Relaxed structures from a DFT study of interstitial H in amorphous In-Ga-Zn oxide (In:Ga:Zn = 5:1:6)

They can include metastable forms and reference structures, such as a clean host or a free molecule. Learned potentials proposed many of the starting structures, and made any amorphous part.

A periodic cell (Ga6HIn30O90Zn36, charge -1), relaxed in r2SCAN:
163
Lattice="12.7649 0 0 0 12.7649 0 0 0 12.7649" pbc="T T T"
Zn 3.274 6.675 0.077
O 3.015 4.326 0.225
Zn 7.172 8.173 0.237
O 7.26 10.208 0.192
Ga 1.847 0.02 0.404
O 8.606 6.853 0.488
Zn 10.299 7.795 0.5
O 9.22 12.54 0.533
Zn 3.72 2.603 0.689
O 5.685 2.885 0.681
Zn 5.922 4.809 0.724
O 5.152 6.592 0.708
Zn 8.943 2.401 0.9
O 9.6 4.308 1.02
O 0.01 4.771 0.962
O 10.969 1.991 1.146
Ga 11.329 3.792 1.516
O 5.357 12.443 1.461
O 10.066 9.517 1.592
O 2.156 6.612 1.685
O 4.036 9.654 1.71
Zn 1.969 4.529 1.845
In 0.16 7.045 1.866
O 0.555 9.249 1.855
O 11.895 12.258 1.874
In 5.951 10.51 1.979
O 2.202 12.265 2.114
O 6.795 8.531 2.207
O 10.867 6.681 2.291
O 8.007 1.725 2.428
In 8.898 5.822 2.385
Ga 5.777 7.015 2.394
Zn 6.139 2.316 2.472
O 6.854 5.47 2.492
Zn 8.582 12.581 2.46
O 3.103 2.451 2.59
In 11.823 10.451 2.81
In 3.868 0.44 2.979
Zn 8.618 9.202 2.957
In 2.524 10.296 3.015
In 11.633 1.159 3.117
O 11.654 3.338 3.285
O 7.681 10.99 3.25
H 5.721 0.983 3.469
Zn 2.854 6.768 3.494
O 2.144 4.924 3.823
O 8.902 4.207 3.937
O 4.774 6.881 3.855
O 9.789 0.486 4.037
O 8.76 7.494 3.99
O 4.117 11.306 4.033
O 5.683 3.408 4.067
O 0.269 7.242 4.069
O 0.752 10.604 4.197
Zn 8.633 2.146 4.255
In 10.893 7.444 4.283
Zn 6.983 4.775 4.424
O 2.718 8.568 4.376
O 10.835 9.568 4.363
O 0.263 1.03 4.612
Ga 10.576 3.983 4.649
In 3.032 3.175 4.675
Zn 0.897 8.8 5.033
O 3.686 1.177 5.05
Zn 0.672 5.315 5.136
O 11.392 5.511 5.115
Zn 7.265 11.084 5.2
In 4.543 8.297 5.369
Zn 0.583 12.103 5.416
In 5.715 1.8 5.476
O 6.519 9.089 5.77
O 7.701 2.22 5.947
O 10.629 2.658 5.899
Zn 9.876 12.602 5.862
O 1.313 3.482 5.968
In 4.085 12.011 6.034
O 6.157 12.458 5.999
Zn 12.581 2.168 6.061
O 7.287 5.785 6.103
In 8.143 7.718 6.103
O 8.903 10.862 6.293
O 10.267 7.864 6.411
O 11.648 11.926 6.436
O 4.588 3.349 6.545
O 4.212 6.598 6.542
In 10.966 9.9 6.484
Zn 5.48 5.126 6.701
O 2.013 11.924 6.746
O 4.077 9.918 6.795
Zn 11.236 6.23 6.945
O 0.336 9.131 6.89
O 0.388 5.787 7.185
Zn 10.547 3.319 7.762
O 9.954 5.194 7.812
In 5.936 9.514 7.837
In 2.177 9.943 7.759
O 9.479 0.205 7.915
In 8.009 1.663 7.9
O 4.155 0.467 7.996
O 12.269 2.538 8.095
In 1.115 3.921 8.069
Zn 0.388 7.494 8.078
Zn 8.054 4.946 8.177
O 7.995 8.87 8.207
Ga 2.29 0.129 8.39
Zn 11.438 12.404 8.371
In 4.234 2.687 8.521
In 3.703 6.573 8.523
In 8.622 11.035 8.496
O 6.171 4.941 8.564
O 10.698 10.453 8.596
O 2.957 4.616 8.696
O 2.158 8.01 8.689
O 2.112 1.929 8.851
O 8.977 3.145 8.938
O 6.31 1.865 9.011
O 5.086 8.087 8.978
O 6.484 11.138 8.997
Zn 5.553 0.039 9.289
O 2.672 11.253 9.284
O 0.361 12.619 9.265
O 11.68 7.297 9.356
Zn 10.303 5.974 9.579
O 8.399 6.234 9.953
Zn 8.24 8.185 10.016
In 11.224 9.201 10.14
In 0.251 1.784 10.209
O 0.732 3.836 10.426
In 6.278 6.025 10.353
O 0.476 9.45 10.548
Zn 1.188 11.321 10.495
O 4.393 3.058 10.581
O 4.226 6.178 10.638
Zn 1.71 7.954 10.609
Zn 9.878 2.857 10.659
O 8.517 11.394 10.677
O 11.03 1.348 10.804
Zn 4.682 8.379 10.835
In 2.839 4.459 10.892
O 10.599 4.764 11.119
Zn 6.639 10.639 11.087
O 6.592 8.127 11.16
O 6.178 0.499 11.301
In 6.327 2.675 11.251
O 9.609 8.728 11.33
O 1.616 6.215 11.353
Zn 8.191 0.293 11.625
O 4.78 10.952 11.61
In 12.547 5.39 11.673
O 8.377 2.212 11.794
O 6.98 4.674 11.79
O 3.114 8.433 11.862
Zn 8.861 5.298 12.037
O 11.381 10.918 11.963
O 0.565 0.889 12.219
O 1.736 11.08 12.368
Ga 4.906 12.6 12.457
O 3.392 0.877 12.576
O 12.138 7.547 12.634
In 9.335 10.522 12.572
In 11.336 0.276 12.654
In 0.152 9.654 12.658
Zn 3.433 10.099 12.727

A periodic cell (Ga6HIn30O90Zn36, charge -1), relaxed in HSE06:
163
Lattice="12.7649 0 0 0 12.7649 0 0 0 12.7649" pbc="T T T"
Zn 3.247 6.66 0.082
O 2.976 4.309 0.209
Zn 7.212 8.177 0.214
O 7.285 10.204 0.159
Ga 1.856 0.007 0.395
O 8.634 6.855 0.486
Zn 10.318 7.807 0.506
O 9.229 12.535 0.526
Zn 3.7 2.601 0.694
O 5.663 2.875 0.676
Zn 5.93 4.797 0.736
O 5.113 6.555 0.726
Zn 8.947 2.4 0.902
O 9.606 4.307 1.024
O 0.003 4.745 0.981
O 10.968 1.984 1.167
Ga 11.321 3.78 1.535
O 5.359 12.437 1.457
O 10.064 9.53 1.577
O 2.13 6.603 1.693
O 4.042 9.686 1.721
Zn 1.948 4.532 1.847
O 0.531 9.254 1.843
In 0.154 7.071 1.873
In 5.969 10.511 1.919
O 11.872 12.266 1.903
O 2.221 12.266 2.101
O 6.785 8.532 2.162
O 10.872 6.68 2.298
O 8.001 1.718 2.421
In 8.909 5.826 2.373
Ga 5.772 7.021 2.378
Zn 6.134 2.299 2.465
O 6.869 5.491 2.476
Zn 8.583 12.581 2.457
O 3.094 2.441 2.597
In 11.835 10.457 2.808
Zn 8.603 9.204 2.918
In 3.865 0.442 2.992
In 2.545 10.315 3.031
In 11.618 1.157 3.139
O 7.661 10.984 3.233
O 11.647 3.33 3.298
H 5.697 0.958 3.467
Zn 2.861 6.769 3.49
O 2.149 4.921 3.833
O 4.779 6.912 3.846
O 8.914 4.211 3.923
O 9.779 0.495 4.043
O 8.765 7.511 3.963
O 5.721 3.39 4.065
O 0.26 7.246 4.066
O 4.074 11.343 4.062
Zn 8.617 2.155 4.248
O 0.766 10.617 4.175
In 10.888 7.448 4.276
Zn 6.99 4.787 4.398
O 2.726 8.574 4.377
O 10.886 9.559 4.365
O 0.243 1.023 4.624
In 2.993 3.158 4.662
Ga 10.576 3.998 4.652
Zn 0.893 8.816 5.009
O 3.686 1.206 5.062
Zn 0.668 5.331 5.144
O 11.378 5.529 5.118
Zn 7.243 11.087 5.191
In 4.534 8.288 5.384
Zn 0.581 12.094 5.42
In 5.711 1.816 5.481
O 6.506 9.079 5.784
O 10.639 2.684 5.904
Zn 9.864 12.59 5.864
O 7.703 2.18 5.952
O 1.319 3.485 5.972
In 4.075 12.029 6.044
O 6.131 12.468 5.981
Zn 12.581 2.185 6.06
O 7.266 5.815 6.051
In 8.125 7.715 6.06
O 8.89 10.856 6.283
O 10.233 7.874 6.386
O 11.636 11.906 6.429
In 10.952 9.893 6.474
O 4.625 3.35 6.577
O 4.226 6.606 6.567
Zn 5.508 5.137 6.727
O 4.081 9.926 6.79
O 2.014 11.928 6.752
Zn 11.212 6.249 6.949
O 0.355 9.145 6.876
O 0.376 5.779 7.181
Zn 10.565 3.328 7.762
O 9.97 5.195 7.847
In 5.935 9.509 7.841
In 2.194 9.939 7.753
O 9.458 0.192 7.917
In 8.016 1.663 7.9
O 4.144 0.462 8.005
Zn 0.413 7.498 8.041
O 12.289 2.561 8.109
In 1.125 3.925 8.065
O 7.984 8.876 8.225
Zn 8.099 4.929 8.277
Ga 2.28 0.123 8.396
Zn 11.434 12.38 8.36
In 4.223 2.667 8.517
In 3.705 6.585 8.533
In 8.618 11.023 8.485
O 6.222 4.997 8.579
O 10.688 10.445 8.581
O 2.951 4.625 8.694
O 2.158 8.014 8.694
O 2.116 1.921 8.851
O 8.998 3.123 8.939
O 6.324 1.858 9.008
O 5.039 8.135 8.984
O 6.489 11.141 8.978
Zn 5.565 0.044 9.268
O 11.651 7.333 9.26
O 2.641 11.245 9.28
O 0.349 12.628 9.268
Zn 10.346 5.973 9.61
O 8.436 6.211 10.024
Zn 8.234 8.163 10.02
In 11.221 9.188 10.104
In 0.254 1.78 10.214
O 0.759 3.808 10.448
In 6.279 6.003 10.391
Zn 1.161 11.311 10.494
O 4.411 3.071 10.557
O 4.228 6.169 10.62
Zn 1.705 7.952 10.614
O 0.448 9.439 10.561
Zn 9.885 2.852 10.672
O 8.522 11.406 10.661
O 11.049 1.363 10.839
Zn 4.684 8.367 10.848
In 2.851 4.455 10.88
O 10.643 4.759 11.134
Zn 6.644 10.702 11.077
O 6.588 8.058 11.162
O 6.179 0.49 11.305
In 6.317 2.659 11.265
O 1.607 6.2 11.337
O 9.626 8.749 11.31
Zn 8.206 0.3 11.626
O 4.788 10.944 11.636
In 12.587 5.324 11.712
O 8.369 2.217 11.795
O 6.979 4.651 11.801
O 3.11 8.417 11.87
Zn 8.87 5.308 12.026
O 11.39 10.942 11.98
O 0.57 0.876 12.224
O 1.723 11.068 12.367
In 9.355 10.534 12.547
Ga 4.902 12.602 12.461
O 3.391 0.872 12.566
O 12.152 7.544 12.645
In 11.35 0.282 12.675
In 0.129 9.655 12.656
Zn 3.417 10.087 12.729

A periodic cell (Ga6HIn30O90Zn36, charge -1), relaxed in r2SCAN:
163
Lattice="12.7649 0 0 0 12.7649 0 0 0 12.7649" pbc="T T T"
O 3.436 0.921 0.13
Zn 3.216 6.737 0.119
Ga 4.988 12.69 0.16
O 2.919 4.406 0.281
Zn 7.222 8.373 0.337
Ga 1.868 12.733 0.275
Zn 10.274 7.819 0.441
O 7.316 10.437 0.438
O 9.395 12.617 0.45
O 8.556 6.915 0.519
Zn 5.828 4.894 0.661
O 5.106 6.69 0.699
Zn 9.034 2.447 0.789
O 5.53 3.016 0.843
Zn 3.608 2.726 0.882
O 12.732 4.901 0.873
O 9.606 4.38 0.979
O 11.067 2.098 1.141
Ga 11.338 3.902 1.518
O 10.124 9.508 1.549
O 2.113 6.78 1.707
O 4.052 10.011 1.671
Zn 1.799 4.721 1.81
In 0.103 7.138 1.815
O 0.537 9.329 1.763
O 1.871 12.188 2.029
O 11.646 12.337 2.004
O 5.263 12.687 2.068
O 8.1 1.573 2.173
Zn 6.194 1.758 2.157
O 10.882 6.695 2.291
O 6.863 8.469 2.272
In 6.063 10.52 2.257
O 6.799 5.385 2.437
In 8.867 5.835 2.384
Ga 5.788 6.993 2.396
Zn 8.847 12.531 2.374
O 3.066 2.446 2.761
In 2.32 10.198 2.822
In 11.74 10.469 2.78
In 3.363 0.402 3.091
Zn 8.756 9.186 3.058
In 11.581 1.267 3.184
O 7.983 11.026 3.235
O 11.689 3.446 3.297
Zn 2.793 6.828 3.553
O 1.998 5.002 3.773
O 4.729 6.738 3.814
O 8.888 4.1 3.873
O 8.798 7.313 4.004
Zn 8.343 2.122 4.054
O 6.335 2.5 4.061
Zn 6.832 4.398 4.123
O 0.275 7.291 4.096
O 9.704 0.695 4.153
O 0.642 10.565 4.172
In 10.922 7.442 4.308
O 2.784 8.679 4.32
O 10.626 9.579 4.276
O 5.621 10.071 4.311
O 0.316 1.045 4.603
In 2.821 3.293 4.712
Ga 10.531 3.974 4.651
O 3.425 1.252 5.13
Zn 0.973 8.822 5.088
Zn 7.286 11.04 5.11
Zn 0.548 5.407 5.157
O 11.287 5.515 5.22
In 4.776 8.283 5.245
In 4.239 11.392 5.249
Zn 0.529 12.06 5.407
H 2.858 0.71 5.718
O 7.022 5.367 5.777
O 6.006 12.423 5.757
In 5.598 1.68 5.906
O 10.667 2.665 5.91
Zn 9.787 0.021 5.963
O 1.185 3.599 5.992
Zn 12.608 2.156 6.065
In 8.294 7.104 6.124
O 4.385 3.464 6.214
O 6.7 8.371 6.161
Zn 5.205 5.218 6.408
O 10.355 7.904 6.383
In 10.731 9.973 6.406
O 8.787 11.032 6.365
O 11.571 11.94 6.369
O 3.992 6.676 6.452
O 2.117 12.076 6.613
O 7.469 2.355 6.7
O 4.257 9.82 6.806
O 0.485 9.243 6.915
Zn 11.123 6.213 7.113
O 0.311 5.858 7.235
Zn 7.762 4.243 7.29
O 9.244 5.633 7.461
In 2.349 10.066 7.661
O 4.308 0.946 7.806
Zn 10.52 2.969 7.77
In 6.156 9.26 7.95
O 9.575 0.291 8.041
Zn 0.435 7.61 8.036
O 12.322 2.506 8.078
In 1.057 4.018 8.102
Ga 2.416 0.297 8.211
O 5.962 4.464 8.303
Zn 11.53 12.321 8.343
In 8.042 1.587 8.544
In 4.279 2.957 8.547
In 3.686 6.64 8.477
O 8.217 9.015 8.527
O 10.731 10.478 8.561
In 8.617 11.089 8.611
O 2.933 4.695 8.68
O 2.248 8.131 8.697
O 2.136 2.018 8.832
O 9.128 3.33 8.945
O 6.399 11.076 8.949
O 5.467 7.627 9.008
Zn 5.332 12.596 8.958
O 2.911 11.475 9.146
O 11.526 7.144 9.178
O 0.46 12.622 9.167
Zn 9.859 5.852 9.354
O 6.383 1.39 9.65
In 6.277 5.613 9.999
In 11.172 9.053 9.969
In 0.318 1.786 10.149
O 8.222 6.324 10.232
Zn 8.162 8.247 10.262
Zn 1.317 11.303 10.308
O 0.712 3.909 10.378
O 0.436 9.457 10.415
O 4.382 3.123 10.629
O 4.302 6.06 10.63
Zn 1.785 8.052 10.598
Zn 10.032 3.021 10.741
O 8.429 11.483 10.73
O 11.115 1.464 10.79
In 2.794 4.49 10.933
O 10.543 4.933 11.004
Zn 4.89 7.96 10.956
Zn 6.603 10.72 11.24
O 1.622 6.297 11.327
O 6.582 8.697 11.313
O 9.702 8.803 11.397
In 6.239 2.589 11.516
In 12.48 5.547 11.538
Zn 8.232 0.388 11.693
O 8.479 2.333 11.687
O 4.831 11.328 11.73
O 6.874 4.625 11.767
O 3.248 8.45 11.794
Zn 8.736 5.381 12.028
O 11.433 11.058 11.981
O 0.638 0.933 12.15
O 1.805 11.054 12.195
O 6.487 0.743 12.425
In 0.122 9.721 12.534
O 12.136 7.612 12.564
Zn 3.586 10.141 12.574
In 9.388 10.609 12.575
In 11.41 0.372 12.65

A periodic cell (Ga6HIn30O90Zn36, charge -1), relaxed in HSE06:
163
Lattice="12.7649 0 0 0 12.7649 0 0 0 12.7649" pbc="T T T"
O 3.415 0.908 0.129
Zn 3.2 6.74 0.122
Ga 4.968 12.688 0.171
O 2.912 4.371 0.274
Zn 7.261 8.375 0.349
Ga 1.847 12.729 0.256
O 9.386 12.662 0.33
Zn 10.295 7.83 0.425
O 7.346 10.43 0.447
O 8.586 6.905 0.51
Zn 5.828 4.895 0.669
O 5.078 6.677 0.72
Zn 9.053 2.396 0.794
Zn 3.615 2.708 0.918
O 5.528 3.021 0.869
O 12.728 4.865 0.886
O 9.625 4.349 0.985
O 11.114 2.06 1.187
Ga 11.343 3.869 1.54
O 10.127 9.505 1.523
O 2.092 6.762 1.705
O 4.044 10.077 1.655
Zn 1.792 4.712 1.806
In 0.103 7.16 1.827
O 0.532 9.351 1.755
O 1.78 12.215 2.016
Zn 6.256 1.692 2.106
O 5.225 12.68 2.076
O 8.159 1.505 2.19
O 11.241 12.305 2.195
O 10.895 6.692 2.288
O 6.852 8.477 2.263
In 6.077 10.535 2.251
O 6.821 5.405 2.421
In 8.889 5.825 2.364
Ga 5.796 6.996 2.393
Zn 9.05 12.493 2.368
O 3.019 2.417 2.774
In 2.322 10.23 2.814
In 11.742 10.448 2.789
Zn 8.758 9.196 3.034
In 3.317 0.38 3.093
O 8.004 11.044 3.208
In 11.542 1.274 3.268
O 11.674 3.441 3.322
Zn 2.811 6.824 3.535
O 2.011 4.997 3.778
O 4.743 6.745 3.815
O 8.897 4.117 3.863
Zn 8.33 2.125 4.041
O 6.345 2.499 4.044
O 8.801 7.295 3.978
Zn 6.842 4.393 4.088
O 0.264 7.313 4.082
O 0.64 10.578 4.153
O 9.691 0.775 4.28
In 10.916 7.441 4.293
O 2.8 8.688 4.275
O 10.611 9.558 4.26
O 5.641 10.065 4.297
O 0.284 1.034 4.646
In 2.806 3.276 4.709
Ga 10.524 4.007 4.664
O 3.419 1.254 5.14
Zn 0.994 8.835 5.06
Zn 7.285 11.109 5.062
Zn 0.557 5.414 5.155
O 11.296 5.543 5.215
In 4.78 8.29 5.232
In 4.243 11.381 5.196
Zn 0.522 12.041 5.439
H 2.864 0.698 5.722
O 5.972 12.45 5.696
O 7.011 5.344 5.757
In 5.59 1.692 5.877
Zn 9.774 0.032 6.029
O 10.691 2.748 5.952
O 1.203 3.605 6.001
Zn 12.607 2.195 6.084
In 8.286 7.062 6.074
O 4.376 3.468 6.199
O 6.689 8.308 6.169
Zn 5.193 5.229 6.382
O 10.31 7.916 6.351
In 10.614 9.976 6.373
O 8.74 11.041 6.372
O 11.548 11.883 6.37
O 3.998 6.697 6.462
O 2.138 12.1 6.617
O 7.414 2.354 6.751
O 4.27 9.827 6.768
O 0.599 9.238 6.903
Zn 11.129 6.267 7.106
O 0.333 5.865 7.217
Zn 7.736 4.249 7.288
O 9.246 5.62 7.439
In 2.4 10.068 7.656
Zn 10.54 3.059 7.797
O 4.364 0.974 7.856
In 6.177 9.231 7.931
Zn 0.502 7.612 7.996
O 9.553 0.259 8.075
O 12.333 2.569 8.108
In 1.063 4.047 8.102
Ga 2.468 0.299 8.206
O 5.944 4.481 8.303
Zn 11.526 12.259 8.339
In 8.064 1.601 8.546
In 4.244 2.993 8.507
In 3.705 6.646 8.479
O 8.217 9.007 8.539
O 10.701 10.443 8.539
In 8.589 11.075 8.626
O 2.929 4.712 8.68
O 2.283 8.132 8.727
O 2.143 2.01 8.809
O 6.398 11.055 8.876
O 9.119 3.343 8.954
O 5.466 7.636 9.02
Zn 5.393 12.612 8.999
O 11.508 7.141 9.078
O 2.884 11.469 9.145
O 0.424 12.63 9.18
Zn 9.844 5.847 9.345
O 6.551 1.245 9.796
In 11.164 9.004 9.905
In 6.276 5.601 10.001
In 0.322 1.794 10.126
O 8.213 6.316 10.231
Zn 8.163 8.243 10.276
Zn 1.28 11.301 10.296
O 0.757 3.896 10.394
O 0.397 9.439 10.421
O 4.423 3.12 10.583
O 4.312 6.049 10.622
Zn 1.778 8.043 10.61
O 8.399 11.448 10.726
O 11.131 1.529 10.786
Zn 10.007 3.048 10.754
In 2.825 4.479 10.939
O 10.573 4.958 11.001
Zn 4.89 7.95 10.959
O 1.627 6.279 11.333
O 6.586 8.674 11.335
Zn 6.609 10.685 11.282
O 9.741 8.826 11.375
In 6.238 2.594 11.545
Zn 8.146 0.394 11.633
In 12.515 5.488 11.583
O 8.468 2.356 11.707
O 4.849 11.342 11.725
O 6.862 4.628 11.766
O 3.25 8.45 11.796
Zn 8.736 5.37 12.026
O 0.617 0.922 12.133
O 11.467 11.104 12.075
O 1.795 11.048 12.18
O 6.471 0.781 12.522
In 0.112 9.711 12.526
In 11.38 0.421 12.602
O 12.164 7.602 12.578
Zn 3.58 10.153 12.551
In 9.41 10.637 12.558

A periodic cell (Ga6HIn30O90Zn36, charge -1), relaxed in r2SCAN:
163
Lattice="12.7649 0 0 0 12.7649 0 0 0 12.7649" pbc="T T T"
O 3.408 0.977 0.03
O 4.99 11.157 0.033
Zn 3.43 10.024 0.114
O 7.392 10.11 0.138
O 2.966 4.455 0.221
Zn 7.153 8.071 0.168
Ga 5.045 0.201 0.294
Ga 1.88 12.731 0.286
O 8.629 6.785 0.434
Zn 10.288 7.778 0.42
O 9.332 12.496 0.372
Zn 9.093 2.37 0.709
Zn 3.646 2.774 0.733
O 5.617 2.932 0.681
Zn 5.954 4.825 0.669
O 5.197 6.581 0.754
O 0.028 4.853 0.897
O 9.646 4.279 1.006
O 11.097 2.009 1.061
Ga 11.402 3.815 1.468
O 10.09 9.502 1.473
O 2.205 6.719 1.643
In 0.173 7.061 1.817
O 0.567 9.269 1.774
In 5.973 10.406 1.822
O 11.786 12.24 1.849
Zn 1.979 4.643 1.888
O 4.023 9.533 1.914
O 1.999 12.234 2.03
O 5.329 0.311 2.142
O 8.053 1.555 2.062
O 6.85 8.46 2.139
Zn 6.209 2.103 2.316
In 8.921 5.812 2.343
O 10.877 6.687 2.256
Zn 8.69 12.477 2.302
Ga 5.814 6.981 2.445
O 6.864 5.4 2.566
O 3.002 2.662 2.671
In 11.77 10.4 2.725
Zn 8.667 9.14 2.863
In 2.405 10.257 3.007
In 3.388 0.601 3.073
In 11.668 1.16 3.065
O 7.689 10.938 3.08
O 11.737 3.331 3.231
Zn 2.901 6.876 3.462
Zn 8.57 2.231 3.816
O 9.73 0.609 3.943
O 9.03 4.188 3.889
O 2.169 5.051 3.871
O 4.812 6.906 3.909
O 0.247 7.275 4.031
O 8.742 7.431 3.977
O 6.633 2.845 4.11
O 3.689 11.504 4.069
H 5.866 12.414 4.146
O 0.632 10.547 4.167
In 10.875 7.402 4.27
O 10.737 9.524 4.259
Zn 7.16 4.756 4.447
O 0.372 1.05 4.518
O 2.72 8.598 4.456
Ga 10.684 3.925 4.631
In 2.977 3.289 4.801
O 3.921 1.357 4.987
Zn 0.687 5.429 5.138
O 11.415 5.489 5.117
Zn 0.887 8.774 5.064
Zn 7.428 10.873 5.126
O 6.13 12.387 5.084
Zn 0.586 12.09 5.325
In 4.559 8.319 5.451
Zn 9.907 -0.001 5.798
In 5.87 1.877 5.796
O 10.641 2.551 5.825
O 6.558 9.088 5.762
Zn 12.606 2.111 6.036
O 1.245 3.505 5.965
In 4.055 12.079 5.989
O 7.308 5.739 6.137
In 8.153 7.725 6.139
O 9.043 10.924 6.139
O 11.662 11.99 6.319
O 4.548 3.51 6.404
O 10.281 7.856 6.401
In 10.983 9.946 6.369
O 4.1 6.596 6.517
Zn 5.458 5.249 6.713
O 1.975 11.979 6.692
O 4.133 10.018 6.796
O 0.333 9.176 6.893
Zn 11.228 6.192 6.966
O 0.418 5.847 7.161
Zn 10.447 3.13 7.7
In 2.195 10.026 7.721
O 9.544 0.334 7.812
O 4.174 0.511 7.766
In 7.708 1.465 7.847
O 9.986 5.052 7.768
O 6.769 11.756 7.78
In 5.991 9.72 7.946
O 12.267 2.531 8.049
In 1.09 3.968 8.053
Zn 8.012 4.82 8.135
Zn 0.425 7.537 8.082
O 8.037 9.009 8.194
Ga 2.281 0.213 8.307
Zn 11.454 12.472 8.257
In 8.695 11.132 8.374
O 6.053 4.689 8.541
In 3.69 6.611 8.534
O 10.756 10.5 8.499
In 4.338 2.818 8.566
O 2.208 8.103 8.649
O 2.954 4.633 8.655
O 2.172 1.986 8.81
O 8.81 3.005 8.784
O 5.299 7.929 8.795
Zn 5.431 12.476 9.098
O 2.68 11.375 9.236
O 0.364 12.67 9.167
O 6.157 1.598 9.298
O 11.683 7.237 9.318
Zn 10.21 5.977 9.494
O 8.289 6.239 9.635
O 5.429 10.61 9.871
Zn 8.17 8.2 9.96
In 11.251 9.184 9.997
In 0.244 1.823 10.123
In 6.225 5.998 10.262
O 0.705 3.892 10.375
Zn 1.159 11.369 10.424
Zn 9.857 2.874 10.458
O 0.507 9.46 10.457
O 8.42 11.469 10.531
O 4.185 6.146 10.616
Zn 1.872 8.066 10.598
Zn 4.89 8.765 10.559
O 4.339 3.086 10.651
O 11.042 1.407 10.757
In 2.798 4.504 10.873
O 10.555 4.795 11.046
O 6.602 7.953 11.129
O 9.645 8.701 11.203
In 6.292 2.605 11.266
O 1.605 6.317 11.289
Zn 6.53 11.013 11.383
Zn 8.32 0.367 11.51
In 12.516 5.505 11.578
O 8.423 2.284 11.658
O 6.982 4.659 11.73
O 3.377 8.522 11.73
O 6.332 0.49 11.819
O 11.427 10.924 11.836
O 0.618 0.785 12.044
Zn 8.858 5.182 12.04
O 1.808 11.02 12.284
In 9.38 10.498 12.389
In 11.387 0.267 12.572
O 12.132 7.564 12.584
In 0.152 9.646 12.566
Zn 3.377 6.729 12.747

A periodic cell (Ga6HIn30O90Zn36, charge -1), relaxed in HSE06:
163
Lattice="12.7649 0 0 0 12.7649 0 0 0 12.7649" pbc="T T T"
O 3.404 0.966 0.003
O 5.005 11.151 0.02
Zn 3.426 10.028 0.105
O 7.426 10.135 0.14
O 2.918 4.411 0.202
Zn 7.194 8.112 0.155
Ga 5.035 0.196 0.273
Ga 1.883 12.724 0.287
O 8.651 6.817 0.416
Zn 10.323 7.792 0.411
O 9.343 12.501 0.374
Zn 9.076 2.413 0.703
Zn 3.632 2.755 0.741
O 5.594 2.914 0.671
Zn 5.951 4.808 0.671
O 5.141 6.543 0.752
O 0.035 4.813 0.948
O 9.657 4.303 0.973
O 11.079 2.009 1.093
Ga 11.379 3.811 1.495
O 10.109 9.517 1.467
O 2.189 6.685 1.657
In 0.179 7.071 1.823
O 0.556 9.266 1.766
In 5.972 10.422 1.801
Zn 1.981 4.617 1.909
O 4.023 9.582 1.915
O 11.769 12.256 1.888
O 2.033 12.247 2.03
O 5.312 0.302 2.121
O 8.055 1.564 2.054
O 6.811 8.471 2.099
O 10.893 6.676 2.248
Zn 6.207 2.079 2.295
In 8.929 5.817 2.289
Zn 8.687 12.487 2.299
Ga 5.79 6.986 2.407
O 6.873 5.424 2.506
O 3.004 2.663 2.693
In 11.795 10.41 2.721
Zn 8.639 9.156 2.784
In 2.439 10.286 3.028
In 3.401 0.617 3.085
In 11.639 1.171 3.092
O 7.666 10.942 3.069
O 11.715 3.335 3.253
Zn 2.894 6.87 3.473
Zn 8.557 2.243 3.807
O 9.024 4.198 3.847
O 2.184 5.039 3.909
O 4.813 6.927 3.885
O 8.758 7.46 3.885
O 9.711 0.626 3.961
O 0.252 7.26 4.024
O 6.614 2.84 4.093
O 0.667 10.57 4.138
O 3.687 11.545 4.093
In 10.88 7.41 4.237
H 5.839 12.409 4.158
O 10.831 9.514 4.272
Zn 7.135 4.754 4.366
O 0.328 1.047 4.538
O 2.733 8.605 4.459
Ga 10.658 3.96 4.629
In 2.991 3.292 4.832
O 3.942 1.381 4.998
Zn 0.877 8.793 5.017
O 11.385 5.519 5.127
Zn 7.399 10.868 5.138
O 6.119 12.391 5.086
Zn 0.674 5.424 5.152
Zn 0.574 12.084 5.333
In 4.558 8.29 5.46
In 5.896 1.887 5.793
O 10.639 2.61 5.839
O 6.555 9.063 5.764
Zn 9.887 12.725 5.797
Zn 12.594 2.143 6.034
O 1.268 3.493 5.988
O 7.256 5.778 5.994
In 8.125 7.684 5.982
In 4.061 12.08 6.008
O 9.032 10.898 6.124
O 10.207 7.864 6.341
O 11.646 11.965 6.316
In 10.958 9.93 6.369
O 4.581 3.485 6.475
O 4.13 6.578 6.532
O 1.979 11.963 6.687
Zn 5.514 5.242 6.753
O 4.143 10.007 6.785
O 0.351 9.18 6.86
Zn 11.178 6.24 6.973
O 0.382 5.82 7.164
Zn 10.465 3.177 7.704
In 2.212 9.996 7.69
O 6.751 11.706 7.749
O 9.511 0.313 7.804
O 4.149 0.483 7.789
In 7.731 1.499 7.847
O 9.966 5.092 7.827
Zn 0.456 7.535 8.021
In 5.997 9.69 7.963
O 12.272 2.556 8.072
In 1.083 3.971 8.064
Zn 11.439 12.45 8.247
Ga 2.242 0.162 8.313
Zn 8.088 4.808 8.345
O 8.024 9.033 8.279
In 8.671 11.122 8.373
In 4.25 2.701 8.548
In 3.694 6.589 8.533
O 10.739 10.506 8.484
O 2.948 4.61 8.648
O 6.181 4.842 8.572
O 2.214 8.083 8.64
O 2.156 1.938 8.805
O 8.861 2.98 8.818
O 5.262 7.939 8.814
O 11.624 7.334 9.136
Zn 5.462 12.466 9.077
O 2.634 11.322 9.222
O 0.347 12.662 9.175
O 6.17 1.599 9.27
Zn 10.319 5.989 9.549
O 8.406 6.201 9.94
O 5.431 10.617 9.875
Zn 8.193 8.196 10.007
In 11.249 9.2 9.963
In 0.246 1.804 10.137
In 6.206 6.037 10.319
O 0.743 3.846 10.399
Zn 1.134 11.338 10.428
Zn 9.892 2.872 10.511
O 0.48 9.432 10.476
O 8.428 11.484 10.529
O 4.349 3.07 10.596
O 4.166 6.13 10.601
Zn 1.857 8.04 10.587
Zn 4.862 8.792 10.56
O 11.063 1.4 10.793
In 2.819 4.478 10.86
O 10.643 4.778 11.065
O 6.582 7.974 11.14
In 6.283 2.603 11.247
O 9.693 8.736 11.217
O 1.6 6.285 11.273
Zn 6.553 11.021 11.373
Zn 8.319 0.376 11.528
O 8.412 2.293 11.654
O 6.94 4.644 11.729
In 12.582 5.4 11.665
O 3.351 8.518 11.73
O 6.324 0.5 11.808
Zn 8.831 5.29 11.915
O 11.453 10.953 11.866
O 0.617 0.792 12.069
O 1.792 11.015 12.291
In 9.409 10.524 12.382
In 11.399 0.28 12.608
O 12.165 7.538 12.593
In 0.139 9.633 12.567
Zn 3.338 6.713 12.741
